Relaxed point defects in TaN (P-6m2)

Each is one defect in a periodic cell, named by the atoms that it adds and removes. Nearby atoms may have rearranged, and its site needn't be the most stable one. Unless it was free, the lattice is the bulk crystal's, which may come from another functional.

One interstitial Li atom (LiN36Ta36), relaxed in r2SCAN with the lattice free:
73
Lattice="4.4146 7.6464 0 4.4146 -7.6464 0 0 0 -11.5691" pbc="T T T"
N 4.375 -5.926 -10.127
N 2.938 -3.403 -10.127
N 5.886 -3.399 -10.127
N 1.471 -0.897 -10.127
N 4.416 -0.852 -10.127
N 7.356 -0.852 -10.127
Li 1.471 0.848 -10.127
N 2.983 1.72 -10.127
N 5.886 1.703 -10.127
N 4.42 4.243 -10.127
Ta 4.414 -2.551 -8.679
Ta 5.886 -0.001 -8.679
Ta 4.419 2.55 -8.675
Ta 7.353 2.55 -8.675
Ta 2.944 5.095 -8.679
Ta 5.886 5.09 -8.675
Ta 5.886 -5.048 -8.641
Ta 2.988 -0.028 -8.641
Ta 8.785 -0.028 -8.641
N 4.41 -5.946 -7.226
N 2.941 -3.401 -7.232
N 5.886 -3.391 -7.225
N 1.471 -0.857 -7.226
N 4.423 -0.856 -7.225
N 7.35 -0.856 -7.225
N 2.948 1.7 -7.226
N 5.886 1.699 -7.232
N 4.416 4.245 -7.232
Ta 4.413 -2.551 -5.784
Ta 0 -0.002 -5.78
Ta 2.943 -0.002 -5.78
Ta 5.886 0 -5.784
Ta 1.471 2.546 -5.78
Ta 4.415 2.547 -5.786
Ta 7.357 2.547 -5.786
Ta 2.944 5.095 -5.784
Ta 5.886 5.095 -5.786
N 4.414 -5.949 -4.343
N 2.943 -3.4 -4.343
N 5.886 -3.399 -4.343
N 1.471 -0.852 -4.343
N 4.415 -0.852 -4.343
N 7.357 -0.852 -4.343
N 2.944 1.698 -4.343
N 5.886 1.697 -4.343
N 4.414 4.246 -4.343
Ta 4.413 -2.551 -2.901
Ta 0 -0.002 -2.905
Ta 2.943 -0.002 -2.905
Ta 5.886 0 -2.901
Ta 1.471 2.546 -2.905
Ta 4.415 2.547 -2.9
Ta 7.357 2.547 -2.9
Ta 2.944 5.095 -2.901
Ta 5.886 5.095 -2.9
N 4.41 -5.946 -1.46
N 2.941 -3.401 -1.454
N 5.886 -3.391 -1.461
N 1.471 -0.857 -1.46
N 4.423 -0.856 -1.461
N 7.35 -0.856 -1.461
N 2.948 1.7 -1.46
N 5.886 1.699 -1.454
N 4.416 4.245 -1.454
Ta 5.886 -5.048 -0.044
Ta 4.414 -2.551 -0.006
Ta 2.988 -0.028 -0.044
Ta 5.886 -0.001 -0.006
Ta 8.785 -0.028 -0.044
Ta 4.419 2.55 -0.01
Ta 7.353 2.55 -0.01
Ta 2.944 5.095 -0.006
Ta 5.886 5.09 -0.01
